Relaxed point defects in SnTaO3 (C2)

Each is one defect in a periodic cell, named by the atoms that it adds and removes. Nearby atoms may have rearranged, and its site needn't be the most stable one. Unless it was free, the lattice is the bulk crystal's, which may come from another functional.

One interstitial Mg atom (MgO72Sn24Ta24, charge +2), loosely relaxed in r2SCAN:
121
Lattice="-6.9173 -9.1845 6.8711 -6.9173 9.1845 6.8711 -2.0734 0 -13.7134" pbc="T T T"
Ta -5.529 -3.12 -10.276
Ta -5.529 -0.02 -10.273
Ta -2.893 1.473 -10.278
O -6.597 1.156 -9.165
O -6.569 -4.38 -9.108
O -6.065 -1.593 -9.133
O -3.909 0.212 -9.111
O -6.565 4.802 -9.101
Sn -3.689 3.033 -6.879
Sn -6.354 4.551 -6.85
Sn -8.977 -6.163 -6.828
Sn -6.339 -4.62 -6.836
Sn -6.337 -1.569 -6.838
Sn -8.987 -0.035 -6.823
Sn -3.701 -0.018 -6.844
O -8.753 -9.02 -4.551
O -6.105 -4.383 -4.579
O -6.604 -1.58 -4.555
O -8.754 0.22 -4.585
O -3.466 0.239 -4.585
O -9.252 3.02 -4.557
O -3.918 3.05 -4.559
O -9.25 -6.193 -4.546
O -8.73 -3.432 -4.522
O -6.077 1.181 -4.521
O -6.14 4.76 -4.532
O -8.746 5.817 -4.527
Ta -9.788 -4.603 -3.416
Ta -4.493 -4.584 -3.416
Ta -12.446 -3.134 -3.404
Ta -7.142 -3.112 -3.419
Ta -12.446 -0.005 -3.402
Ta -7.135 -0.002 -3.414
Ta -1.849 -0.001 -3.419
Ta -9.786 1.479 -3.424
Ta -4.492 1.488 -3.419
Ta -9.802 4.584 -3.415
Ta -4.492 4.553 -3.415
Ta -7.19 6.062 -3.43
O -8.18 -7.996 -2.28
O -10.338 -6.189 -2.272
O -8.172 -4.381 -2.25
O -10.855 -3.447 -2.303
O -5.547 -3.429 -2.31
O -12.979 -1.593 -2.262
O -7.668 -1.583 -2.27
O -2.385 -1.582 -2.283
O -5.516 0.236 -2.254
O -13.51 1.156 -2.293
O -8.207 1.161 -2.311
O -2.908 1.182 -2.315
O -10.325 3.017 -2.277
O -5.07 3.046 -2.278
O -8.133 4.798 -2.268
O -10.85 5.747 -2.301
O -7.739 7.599 -2.31
O -10.823 0.222 -2.243
Sn -7.962 -4.619 -0.016
Sn -13.229 -1.562 -0.022
Sn -7.923 -1.556 0.008
Sn -2.645 -1.568 0.004
Sn -10.591 -0.026 -0.03
Sn -5.284 -0.018 0.006
Sn -10.593 3.046 -0.005
Sn -5.292 3.03 0.046
Sn -7.941 4.567 0.048
Sn -7.974 7.628 0.028
O -7.694 -8.023 2.345
O -5.579 -6.165 2.309
O -7.767 -4.384 2.3
O -5.052 -3.437 2.334
O -8.167 -1.583 2.341
O -2.923 -1.59 2.295
O -5.072 0.215 2.274
O -7.721 1.187 2.314
O -2.387 1.156 2.329
O -10.834 2.993 2.306
O -5.567 2.999 2.306
O -7.728 4.807 2.283
O -5.047 5.74 2.339
O -10.356 5.756 2.344
O -8.238 7.605 2.303
O -13.276 -1.572 2.411
O -10.505 0.008 2.387
O -13.051 1.255 2.42
O -10.473 -3.201 2.454
Ta -8.721 0.029 3.43
Ta -6.091 1.474 3.441
Ta -6.1 -4.6 3.451
Ta -8.712 -3.123 3.461
Mg -11.409 -1.588 3.453
Ta -14.097 0.029 3.479
Ta -11.41 1.539 3.45
Ta -6.114 4.583 3.454
Ta -8.76 6.073 3.451
O -12.347 -3.201 4.452
O -9.544 -1.574 4.492
O -12.312 0.006 4.514
O -9.769 1.255 4.482
O -7.146 -8.966 4.619
O -6.653 -6.167 4.589
O -9.758 -4.427 4.565
O -7.158 -3.368 4.561
O -7.145 0.164 4.584
O -11.988 2.989 4.598
O -6.655 2.99 4.579
O -9.795 4.8 4.612
O -7.174 5.754 4.556
Sn -9.554 -4.632 6.884
Sn -9.588 -1.562 6.931
Sn -12.227 -0.025 6.937
Sn -12.226 3.045 6.911
Sn -6.924 3.023 6.864
Sn -9.565 4.565 6.869
Sn -6.918 9.151 6.858
O -9.335 -4.382 9.135
O -11.993 0.224 9.147
O -9.331 4.806 9.14
O -9.842 -1.59 9.167
O -9.309 1.156 9.198
Ta -13.032 1.48 10.328
